Relaxed surfaces of Re3Ir (P63/mmc)

Miller indices refer to the conventional cell with roughly a = 5.5 Å, c = 4.4 Å. A slab's termination, or an adsorbate's site, needn't be the most stable one. Unless it was free, the lattice is the bulk crystal's, which may come from another functional.

A (0001) slab (6 Ir and 18 Re atoms), relaxed in r2SCAN:
24
Lattice="5.5327 0 0 -2.7664 4.7915 0 0 0 25.4617" pbc="T T F"
Ir 0 3.194 7.292
Re 1.367 0.789 7.353
Re 4.166 0.789 7.353
Re 2.766 3.213 7.353
Re 0 1.54 9.405
Ir 2.766 1.597 9.446
Re -1.433 4.021 9.405
Re 1.433 4.021 9.405
Ir 0 3.194 11.597
Re 1.346 0.777 11.669
Re 4.187 0.777 11.669
Re 2.766 3.238 11.669
Re 0 1.554 13.793
Re -1.421 4.015 13.793
Re 1.421 4.015 13.793
Ir 2.766 1.597 13.865
Ir 0 3.194 16.016
Re 1.334 0.77 16.057
Re 4.199 0.77 16.057
Re 2.766 3.251 16.057
Re 0 1.578 18.109
Re -1.4 4.002 18.109
Re 1.4 4.002 18.109
Ir 2.766 1.597 18.169

A (10-10) slab (6 Ir and 18 Re atoms), relaxed in r2SCAN:
24
Lattice="4.3767 0 0 0 5.5327 0 0 0 27.2973" pbc="T T F"
Ir 3.283 0 7.344
Re 3.283 2.766 7.391
Re 1.094 1.445 8.085
Re 1.094 4.088 8.085
Re 3.283 1.445 9.623
Re 3.283 4.088 9.623
Ir 1.094 0 10.448
Re 1.094 2.766 10.398
Ir 3.283 2.766 12.048
Re 3.283 0 12.108
Re 1.094 1.341 12.877
Re 1.094 4.192 12.877
Re 3.283 1.341 14.421
Re 3.283 4.192 14.421
Re 1.094 0 15.189
Ir 1.094 2.766 15.249
Ir 3.283 0 16.85
Re 3.283 2.766 16.9
Re 1.094 1.445 17.674
Re 1.094 4.088 17.674
Re 3.283 1.445 19.212
Re 3.283 4.088 19.212
Re 1.094 2.766 19.906
Ir 1.094 0 19.954

A (10-13) slab (16 Ir and 48 Re atoms), relaxed in r2SCAN:
64
Lattice="5.5327 0 0 2.7664 15.0259 0 0 0 26.8346" pbc="T T F"
Re 4.184 11.43 7.452
Re 6.882 11.43 7.452
Ir 2.766 9.179 8.016
Re 5.533 9.251 8.083
Re 1.391 6.938 8.783
Re 4.141 6.938 8.783
Ir 2.766 12.879 9.149
Re 5.533 12.851 9.147
Ir 5.533 4.65 9.406
Re 2.766 4.704 9.458
Re 4.201 10.635 9.788
Re 6.864 10.635 9.788
Re 1.369 2.383 10.136
Re 4.163 2.383 10.136
Re 2.766 8.245 10.528
Ir 5.533 8.321 10.549
Ir 2.766 0.11 10.631
Re 5.533 0.147 10.668
Re 1.428 6.047 11.208
Re 4.105 6.047 11.208
Re 4.19 12.782 11.453
Re 6.876 12.782 11.453
Re 5.533 3.684 11.89
Ir 2.766 3.756 11.936
Ir 2.766 10.502 12.114
Re 5.533 10.561 12.155
Re 1.335 1.464 12.531
Re 4.198 1.464 12.531
Re 4.107 8.195 12.889
Re 6.958 8.195 12.889
Re 5.533 14.159 13.216
Ir 2.766 14.228 13.251
Ir 5.533 5.898 13.583
Re 2.766 5.966 13.618
Re 4.192 11.93 13.946
Re 6.873 11.93 13.946
Re 1.335 3.636 14.304
Re 4.198 3.636 14.304
Re 2.766 9.564 14.679
Ir 5.533 9.623 14.721
Ir 2.766 1.343 14.899
Re 5.533 1.416 14.944
Re 1.423 7.343 15.382
Re 4.109 7.343 15.382
Re 4.194 14.078 15.626
Re 6.871 14.078 15.626
Ir 2.766 4.989 16.204
Re 5.533 4.952 16.166
Ir 2.766 11.804 16.285
Re 5.533 11.88 16.307
Re 1.369 2.717 16.698
Re 4.163 2.717 16.698
Re 4.098 9.49 17.046
Re 6.968 9.49 17.046
Re 2.766 0.395 17.376
Ir 5.533 0.45 17.429
Ir 5.533 7.246 17.685
Re 2.766 7.274 17.687
Re 4.158 13.188 18.051
Re 6.908 13.188 18.051
Re 2.766 10.874 18.751
Ir 5.533 10.946 18.819
Re 4.115 8.695 19.382
Re 6.95 8.695 19.382

A (10-11) slab (8 Ir and 24 Re atoms), relaxed in r2SCAN:
32
Lattice="5.5327 0 0 2.7664 6.4895 0 0 0 26.8761" pbc="T T F"
Re 4.179 4.324 7.456
Re 6.886 4.324 7.456
Re 5.533 6.326 8.401
Ir 2.766 6.356 8.395
Ir 2.766 2.49 8.783
Re 5.533 2.571 8.812
Re 4.201 4.571 9.912
Re 6.864 4.571 9.912
Re 1.426 0.736 10.528
Re 4.106 0.736 10.528
Re 2.766 2.746 11.55
Ir 5.533 2.812 11.528
Ir 2.766 5.465 12.085
Re 5.533 5.522 12.088
Re 1.425 1.053 13.157
Re 4.108 1.053 13.157
Re 4.108 3.679 13.719
Re 6.958 3.679 13.719
Re 2.766 5.699 14.788
Ir 5.533 5.756 14.791
Ir 5.533 1.92 15.348
Re 2.766 1.986 15.327
Re 4.106 3.996 16.348
Re 6.959 3.996 16.348
Re 1.332 0.161 16.964
Re 4.201 0.161 16.964
Ir 2.766 2.242 18.093
Re 5.533 2.161 18.064
Re 2.766 4.895 18.476
Ir 5.533 4.865 18.481
Re 1.354 0.407 19.42
Re 4.179 0.407 19.42
